Relaxed surfaces of Fe8Ga (I4/mmm)

Miller indices refer to the conventional cell with roughly a = 8.6 Å, c = 2.9 Å. A slab's termination, or an adsorbate's site, needn't be the most stable one. Unless it was free, the lattice is the bulk crystal's, which may come from another functional.

A (110) slab (16 Fe and 2 Ga atoms, net moment 42.7 μB), relaxed in r2SCAN with the first 6 atoms held:
18
Lattice="2.9675 0 0 1.4837 6.0236 0 0 0 24.1775" pbc="T T F"
Ga 0 0 11.084
Fe 1.484 2.043 11.084
Fe 2.967 3.981 11.084
Fe 1.484 0 13.127
Fe 2.967 2.01 13.094
Fe 1.484 4.014 13.094
Fe 0 0 7.1
Fe 1.484 2.023 7.122
Fe 2.967 4.001 7.122
Fe 1.484 0 9.015
Fe 2.967 2.005 9.085
Fe 1.484 4.018 9.085
Fe 0 0 15.026
Fe 1.484 2.006 15.115
Fe 2.967 4.018 15.115
Ga 1.484 0 17.104
Fe 2.967 2.068 17.102
Fe 1.484 3.956 17.102

A (100) slab (24 Fe and 3 Ga atoms, net moment 65.2 μB), relaxed in r2SCAN with the first 9 atoms held:
27
Lattice="2.9675 0 0 0 8.5187 0 0 0 25.5009" pbc="T T F"
Fe 1.484 4.259 11.329
Fe 1.484 1.444 11.357
Fe 1.484 7.074 11.357
Fe 0 2.815 12.727
Fe 0 5.704 12.727
Fe 0 0 12.755
Fe 1.484 1.417 14.172
Ga 1.484 4.259 14.172
Fe 1.484 7.102 14.172
Fe 0 0 7.117
Fe 0 2.835 7.145
Fe 0 5.684 7.145
Fe 1.484 1.447 8.406
Fe 1.484 7.072 8.406
Fe 1.484 4.259 8.497
Ga 0 0 9.896
Fe 0 2.833 9.924
Fe 0 5.686 9.924
Fe 0 0 15.582
Fe 0 2.796 15.6
Fe 0 5.723 15.6
Fe 1.484 1.451 17.02
Fe 1.484 4.259 16.995
Fe 1.484 7.068 17.02
Fe 0 2.851 18.324
Fe 0 5.667 18.324
Ga 0 0 18.391

A (301) slab (48 Fe and 6 Ga atoms, net moment 128.3 μB), relaxed in r2SCAN:
54
Lattice="7.4898 0 0 2.6454 7.0071 0 0 0 24.4336" pbc="T T F"
Ga 3.497 2.418 6.799
Fe 2.593 0.038 7.113
Fe 5.093 0.108 7.108
Fe 0.951 2.413 7.113
Fe 6.01 2.453 7.138
Fe 1.9 4.726 7.108
Fe 4.418 4.756 7.138
Fe 0.091 0.063 7.156
Fe 6.9 4.771 7.182
Fe 4.258 1.231 9.105
Fe 6.716 1.223 9.121
Fe 2.655 3.548 9.105
Fe 3.516 5.851 9.121
Fe 8.509 5.883 9.128
Ga 1.755 1.213 9.187
Fe 7.64 3.536 9.159
Fe 5.148 3.559 9.158
Fe 6.006 5.899 9.159
Fe 4.962 0.012 11.165
Fe 3.376 2.334 11.184
Fe 5.865 2.331 11.195
Fe 8.363 2.362 11.228
Fe 1.764 4.638 11.165
Fe 4.252 4.664 11.195
Fe 6.754 4.669 11.194
Fe 5.164 6.99 11.228
Ga 10.13 7.004 11.19
Fe 1.618 1.118 13.24
Fe 4.119 1.124 13.238
Fe 7.499 3.426 13.205
Fe 2.506 3.457 13.238
Fe 4.995 3.454 13.25
Fe 5.853 5.805 13.205
Ga 8.377 5.791 13.244
Fe 6.608 1.15 13.268
Fe 3.41 5.776 13.268
Ga 6.617 4.575 15.247
Fe 3.223 2.228 15.276
Fe 5.717 2.239 15.329
Fe 8.221 2.252 15.274
Fe 4.114 4.557 15.329
Fe 9.145 4.565 15.312
Fe 5.011 6.896 15.274
Fe 7.501 6.944 15.312
Fe 9.997 6.912 15.305
Fe 1.471 1.017 17.252
Fe 3.954 1.031 17.295
Fe 6.472 1.061 17.325
Fe 2.361 3.335 17.295
Fe 7.42 3.375 17.321
Fe 3.279 5.68 17.325
Fe 8.281 5.725 17.278
Fe 5.778 5.75 17.321
Ga 4.874 3.37 17.635

A (101) slab (32 Fe and 4 Ga atoms, net moment 86.7 μB), relaxed in r2SCAN:
36
Lattice="6.2037 0 0 0.3549 6.1935 0 0 0 24.417" pbc="T T F"
Fe 2.416 0.27 7.244
Fe 0.408 2.397 7.244
Fe 4.623 4.365 7.203
Ga 6.51 6.148 7.681
Fe 4.266 2.062 8.011
Fe 2.302 4.141 8.011
Fe 6.203 3.928 8.947
Fe 4.276 5.969 8.947
Fe 1.962 1.853 8.985
Fe 5.846 1.611 9.84
Fe 1.943 5.744 9.84
Fe 3.89 3.673 9.885
Fe 3.551 1.389 10.828
Fe 1.59 3.466 10.828
Ga 5.85 5.525 10.841
Fe 1.24 1.171 11.722
Fe 5.491 3.193 11.722
Fe 3.502 5.3 11.722
Fe 5.142 0.99 12.695
Fe 3.189 3.011 12.695
Fe 1.283 5.077 12.695
Fe 2.839 0.717 13.589
Fe 0.878 2.794 13.589
Ga 5.138 4.852 13.576
Fe 0.539 0.509 14.532
Fe 4.787 2.572 14.577
Fe 2.841 4.632 14.577
Fe 2.467 2.33 15.432
Fe 4.43 0.255 15.47
Fe 0.508 4.408 15.47
Fe 2.127 0.042 16.406
Fe 0.163 2.121 16.406
Ga 4.478 4.228 16.736
Fe 4.022 1.786 17.173
Fe 2.013 3.913 17.173
Fe 6.365 6.011 17.214

A (310) slab (32 Fe and 4 Ga atoms, net moment 87.2 μB), relaxed in r2SCAN with the first 15 atoms held:
36
Lattice="2.9675 0 0 1.4837 13.4692 0 0 0 24.9006" pbc="T T F"
Fe 1.484 3.593 10.66
Ga 2.967 8.082 10.663
Fe 1.484 12.57 10.665
Fe 2.967 1.78 11.529
Fe 1.484 6.254 11.576
Fe 2.967 10.778 11.561
Fe 2.967 4.521 12.443
Fe 1.484 8.995 12.49
Fe 2.967 13.467 12.458
Ga 1.484 2.694 13.356
Fe 2.967 7.183 13.359
Fe 1.484 11.674 13.354
Fe 2.967 9.862 14.223
Fe 2.967 0.867 14.27
Fe 1.484 5.39 14.255
Fe 2.967 6.356 7.205
Fe 1.484 10.816 7.17
Fe 2.967 9.003 7.945
Ga 2.967 0.029 8.016
Fe 1.484 4.516 8.023
Fe 1.484 7.182 8.825
Fe 2.967 11.671 8.845
Fe 2.967 2.7 8.859
Fe 1.484 9.908 9.728
Fe 1.484 0.947 9.775
Fe 2.967 5.393 9.775
Fe 2.967 3.603 15.214
Fe 1.484 8.083 15.153
Fe 2.967 12.562 15.166
Fe 2.967 6.247 16.036
Fe 1.484 1.771 16.069
Ga 1.484 10.763 16.143
Fe 1.484 13.432 16.836
Fe 1.484 4.398 16.887
Fe 2.967 8.871 16.956
Fe 1.484 7.084 17.704

A (210) slab (48 Fe and 6 Ga atoms, net moment 129.9 μB), relaxed in r2SCAN with the first 21 atoms held:
54
Lattice="2.9675 0 0 0 19.0484 0 0 0 26.7948" pbc="T T F"
Fe 1.484 1.938 11.493
Fe 1.484 8.257 11.505
Fe 1.484 14.605 11.501
Ga 0 0 12.139
Fe 0 12.688 12.105
Fe 0 6.36 12.172
Fe 1.484 4.443 12.776
Fe 1.484 10.792 12.772
Fe 1.484 17.11 12.785
Fe 0 2.542 13.41
Fe 0 8.89 13.406
Fe 0 15.272 13.397
Fe 1.484 6.973 14.01
Ga 1.484 13.334 14.043
Fe 1.484 0.646 14.076
Fe 0 5.077 14.677
Fe 0 11.396 14.689
Fe 0 17.777 14.681
Fe 1.484 3.176 15.311
Fe 1.484 9.557 15.302
Fe 1.484 15.876 15.314
Fe 0 15.271 7.202
Fe 1.484 13.415 7.716
Fe 1.484 0.662 7.813
Ga 0 11.445 8.323
Fe 0 17.785 8.285
Fe 1.484 9.485 8.982
Fe 1.484 15.885 8.987
Fe 1.484 3.127 9.054
Fe 0 1.253 9.62
Fe 0 7.699 9.581
Fe 0 13.96 9.607
Ga 1.484 5.718 10.144
Fe 1.484 18.366 10.191
Fe 1.484 12.079 10.303
Fe 0 3.811 10.844
Fe 0 10.161 10.854
Fe 0 16.511 10.89
Fe 0 1.225 15.927
Ga 0 7.619 15.929
Fe 0 13.991 15.997
Fe 1.484 5.677 16.628
Fe 1.484 12.068 16.566
Fe 1.484 18.404 16.575
Fe 0 10.153 17.187
Fe 0 16.502 17.173
Fe 0 3.903 17.307
Ga 1.484 1.921 17.772
Fe 1.484 14.593 17.815
Fe 1.484 8.235 17.896
Fe 0 12.682 18.433
Fe 0 6.34 18.453
Fe 1.484 10.802 19.044
Fe 0 8.888 19.606
